Relaxed crystal structures

V2Ga2C (P63/mmc), relaxed in r2SCAN:
{"group": "P6_3/mmc", "cell": {"a": 2.918, "c": 17.713}, "sites": [["V", "4f", "1/3", "2/3", 0.0623], ["Ga", "4f", "1/3", "2/3", 0.6804], ["C", "2a", 0, 0, 0]]}

V2Ga2C (P-3m1), relaxed in r2SCAN:
{"group": "P-3m1", "cell": {"a": 2.961, "c": 8.446}, "sites": [["V", "2d", "1/3", "2/3", 0.127], ["Ga", "2d", "1/3", "2/3", 0.6279], ["C", "1a", 0, 0, 0]]}

V3W2Bi2 (I4/mmm), relaxed in r2SCAN:
{"group": "I4/mmm", "cell": {"a": 3.198, "c": 26.191}, "sites": [["V", "2a", 0, 0, 0], ["W", "4e", 0, 0, 0.4424], ["V", "4e", 0, 0, 0.1085], ["Bi", "4e", 0, 0, 0.3183]]}

V3W2Pb2 (I4/mmm), relaxed in r2SCAN:
{"group": "I4/mmm", "cell": {"a": 3.158, "c": 26.556}, "sites": [["V", "2a", 0, 0, 0], ["W", "4e", 0, 0, 0.4428], ["V", "4e", 0, 0, 0.1086], ["Pb", "4e", 0, 0, 0.3131]]}

V2W3Sn (P4/nmm), relaxed in r2SCAN:
{"group": "P4/nmm", "origin": 2, "cell": {"a": 3.128, "c": 20.633}, "sites": [["W", "2c", 0.25, 0.25, 0.0381], ["V", "2c", 0.25, 0.25, 0.8881], ["W", "2c", 0.25, 0.25, 0.1855], ["W", "2c", 0.25, 0.25, 0.7374], ["V", "2c", 0.25, 0.25, 0.3323], ["Sn", "2c", 0.25, 0.25, 0.5768]]}

V2W3Sn (I4/mmm), relaxed in r2SCAN:
{"group": "I4/mmm", "cell": {"a": 3.13, "c": 40.212}, "sites": [["Sn", "4e", 0, 0, 0.0359], ["V", "4e", 0, 0, 0.4205], ["W", "4e", 0, 0, 0.1155], ["W", "4e", 0, 0, 0.3452], ["V", "4e", 0, 0, 0.1927], ["W", "4e", 0, 0, 0.2696]]}

V2W3Bi (I4/mmm), relaxed in r2SCAN:
{"group": "I4/mmm", "cell": {"a": 3.157, "c": 43.278}, "sites": [["Bi", "4e", 0, 0, 0.0478], ["V", "4e", 0, 0, 0.4068], ["W", "4e", 0, 0, 0.1257], ["W", "4e", 0, 0, 0.3378], ["V", "4e", 0, 0, 0.197], ["W", "4e", 0, 0, 0.268]]}

V2Bi (I4/mmm), relaxed in r2SCAN:
{"group": "I4/mmm", "cell": {"a": 3.242, "c": 23.594}, "sites": [["Bi", "4e", 0, 0, 0.0859], ["V", "4e", 0, 0, 0.3334], ["V", "4e", 0, 0, 0.22]]}

V2W3Hg (P4/nmm), relaxed in r2SCAN:
{"group": "P4/nmm", "origin": 2, "cell": {"a": 3.127, "c": 19.643}, "sites": [["W", "2c", 0.25, 0.25, 0.04], ["V", "2c", 0.25, 0.25, 0.8824], ["W", "2c", 0.25, 0.25, 0.1949], ["W", "2c", 0.25, 0.25, 0.7246], ["V", "2c", 0.25, 0.25, 0.3492], ["Hg", "2c", 0.25, 0.25, 0.5564]]}

TiV2W4Hg (P4/nmm), relaxed in r2SCAN:
{"group": "P4/nmm", "origin": 2, "cell": {"a": 3.124, "c": 25.911}, "sites": [["W", "2c", 0.25, 0.25, 0.0304], ["V", "2c", 0.25, 0.25, 0.9107], ["W", "2c", 0.25, 0.25, 0.1481], ["W", "2c", 0.25, 0.25, 0.7914], ["V", "2c", 0.25, 0.25, 0.2685], ["W", "2c", 0.25, 0.25, 0.6742], ["Ti", "2c", 0.25, 0.25, 0.385], ["Hg", "2c", 0.25, 0.25, 0.541]]}

TiV3W6Hg2 (P4/nmm), relaxed in r2SCAN:
{"group": "P4/nmm", "origin": 2, "cell": {"a": 3.108, "c": 40.804}, "sites": [["W", "2c", 0.25, 0.25, 0.0194], ["V", "2c", 0.25, 0.25, 0.9432], ["W", "2c", 0.25, 0.25, 0.0943], ["W", "2c", 0.25, 0.25, 0.8669], ["V", "2c", 0.25, 0.25, 0.1706], ["W", "2c", 0.25, 0.25, 0.7919], ["W", "2c", 0.25, 0.25, 0.2466], ["V", "2c", 0.25, 0.25, 0.7153], ["W", "2c", 0.25, 0.25, 0.3213], ["Ti", "2c", 0.25, 0.25, 0.6401], ["Hg", "2c", 0.25, 0.25, 0.4102], ["Hg", "2c", 0.25, 0.25, 0.5296]]}

TiV3W6Hg2 (P-1), relaxed in r2SCAN:
{"group": "P-1", "cell": {"a": 3.108, "b": 3.107, "c": 41.23, "alpha": 92.1, "beta": 90.47, "gamma": 89.99}, "sites": [["W", "2i", 0.2521, 0.2594, 0.0192], ["V", "2i", 0.7562, 0.7775, 0.0563], ["W", "2i", 0.2602, 0.2957, 0.0934], ["W", "2i", 0.7641, 0.8146, 0.1318], ["V", "2i", 0.2679, 0.3331, 0.1689], ["W", "2i", 0.7719, 0.8515, 0.2061], ["W", "2i", 0.2762, 0.3702, 0.2442], ["V", "2i", 0.7811, 0.8888, 0.282], ["W", "2i", 0.2864, 0.4069, 0.3182], ["Ti", "2i", 0.7912, 0.9261, 0.3564], ["Hg", "2i", 0.2995, 0.4503, 0.4053], ["Hg", "2i", 0.1946, 0.9836, 0.4678]]}

TiV4W8Hg2 (C2/m), relaxed in r2SCAN:
{"group": "C2/m", "cell": {"a": 101.083, "b": 3.106, "c": 3.107, "beta": 90.36}, "sites": [["W", "4i", 0.2422, 0, 0.2484], ["V", "4i", 0.727, 0, 0.7452], ["W", "4i", 0.2119, 0, 0.242], ["W", "4i", 0.6962, 0, 0.7389], ["V", "4i", 0.1811, 0, 0.2359], ["W", "4i", 0.666, 0, 0.7329], ["W", "4i", 0.1503, 0, 0.2297], ["V", "4i", 0.6352, 0, 0.7268], ["W", "4i", 0.12, 0, 0.2237], ["W", "4i", 0.6045, 0, 0.7204], ["V", "4i", 0.0891, 0, 0.2167], ["W", "4i", 0.5743, 0, 0.7127], ["Ti", "4i", 0.0587, 0, 0.2091], ["Hg", "4i", 0.5387, 0, 0.7024], ["Hg", "4i", 0.0131, 0, 0.7949]]}

TiV4W8Hg2 (C2/m), relaxed in PBEsol:
{"group": "C2/m", "cell": {"a": 99.459, "b": 3.089, "c": 3.091, "beta": 91.51}, "sites": [["W", "4i", 0.2421, 0, 0.2433], ["V", "4i", 0.7268, 0, 0.7304], ["W", "4i", 0.2115, 0, 0.2175], ["W", "4i", 0.6956, 0, 0.7041], ["V", "4i", 0.1803, 0, 0.1913], ["W", "4i", 0.665, 0, 0.6784], ["W", "4i", 0.1491, 0, 0.1649], ["V", "4i", 0.6338, 0, 0.652], ["W", "4i", 0.1186, 0, 0.1391], ["W", "4i", 0.6028, 0, 0.626], ["V", "4i", 0.0872, 0, 0.1128], ["W", "4i", 0.5723, 0, 0.5998], ["Ti", "4i", 0.0566, 0, 0.0859], ["Hg", "4i", 0.5369, 0, 0.5648], ["Hg", "4i", 0.0127, 0, 0.8043]]}

TiV2W4Tl (I4/mmm), relaxed in r2SCAN:
{"group": "I4/mmm", "cell": {"a": 3.113, "c": 54.936}, "sites": [["Tl", "4e", 0, 0, 0.0276], ["Ti", "4e", 0, 0, 0.4324], ["W", "4e", 0, 0, 0.096], ["V", "4e", 0, 0, 0.3769], ["W", "4e", 0, 0, 0.1514], ["W", "4e", 0, 0, 0.32], ["V", "4e", 0, 0, 0.2078], ["W", "4e", 0, 0, 0.2644]]}

TiV4W8Hg2 (P21/m), relaxed in r2SCAN:
{"group": "P2_1/m", "cell": {"a": 3.11, "b": 3.111, "c": 100.373, "beta": 89.11}, "sites": [["W", "2e", 0.2461, 0.25, 0.0079], ["V", "2e", 0.7386, 0.75, 0.0231], ["W", "2e", 0.2311, 0.25, 0.0383], ["W", "2e", 0.7233, 0.75, 0.0541], ["V", "2e", 0.2157, 0.25, 0.0693], ["W", "2e", 0.7082, 0.75, 0.0845], ["W", "2e", 0.2004, 0.25, 0.1003], ["V", "2e", 0.6929, 0.75, 0.1155], ["W", "2e", 0.1854, 0.25, 0.1308], ["W", "2e", 0.6775, 0.75, 0.1465], ["V", "2e", 0.17, 0.25, 0.1617], ["W", "2e", 0.6624, 0.75, 0.177], ["W", "2e", 0.1546, 0.25, 0.1927], ["V", "2e", 0.647, 0.75, 0.2079], ["W", "2e", 0.1395, 0.25, 0.2232], ["W", "2e", 0.6316, 0.75, 0.2389], ["V", "2e", 0.1241, 0.25, 0.2541], ["W", "2e", 0.6165, 0.75, 0.2694], ["W", "2e", 0.1086, 0.25, 0.2851], ["V", "2e", 0.601, 0.75, 0.3003], ["W", "2e", 0.0934, 0.25, 0.3156], ["W", "2e", 0.5855, 0.75, 0.3312], ["V", "2e", 0.0778, 0.25, 0.3468], ["W", "2e", 0.5704, 0.75, 0.3616], ["Ti", "2e", 0.0628, 0.25, 0.3769], ["Hg", "2e", 0.5531, 0.75, 0.3958], ["Ti", "2e", 0.0431, 0.25, 0.4154], ["Hg", "2e", 0.5332, 0.75, 0.4348], ["Hg", "2e", 0.5216, 0.25, 0.4604], ["Hg", "2e", 0.0053, 0.25, 0.4868]]}

TiV4W8Hg2 (P21/c), relaxed in r2SCAN:
{"group": "P2_1/c", "cell": {"a": 50.573, "b": 3.108, "c": 6.211, "beta": 91.75}, "sites": [["Hg", "4e", 0.0266, -0.1717, 0.0088], ["Hg", "4e", 0.0778, 0.7502, 0.27], ["Ti", "4e", 0.1177, 0.2504, 0.0298], ["W", "4e", 0.1488, 0.75, 0.2877], ["V", "4e", 0.1783, 0.2502, 0.0452], ["W", "4e", 0.2091, 0.75, 0.3029], ["W", "4e", 0.2402, 0.2501, 0.0606], ["V", "4e", 0.2705, 0.75, 0.3182], ["W", "4e", 0.3007, 0.25, 0.0756], ["W", "4e", 0.332, 0.75, 0.3333], ["V", "4e", 0.3623, 0.25, 0.0908], ["W", "4e", 0.3925, 0.75, 0.3483], ["W", "4e", 0.4239, 0.25, 0.1062], ["V", "4e", 0.4541, 0.75, 0.3637], ["W", "4e", 0.4844, 0.25, 0.1211]]}
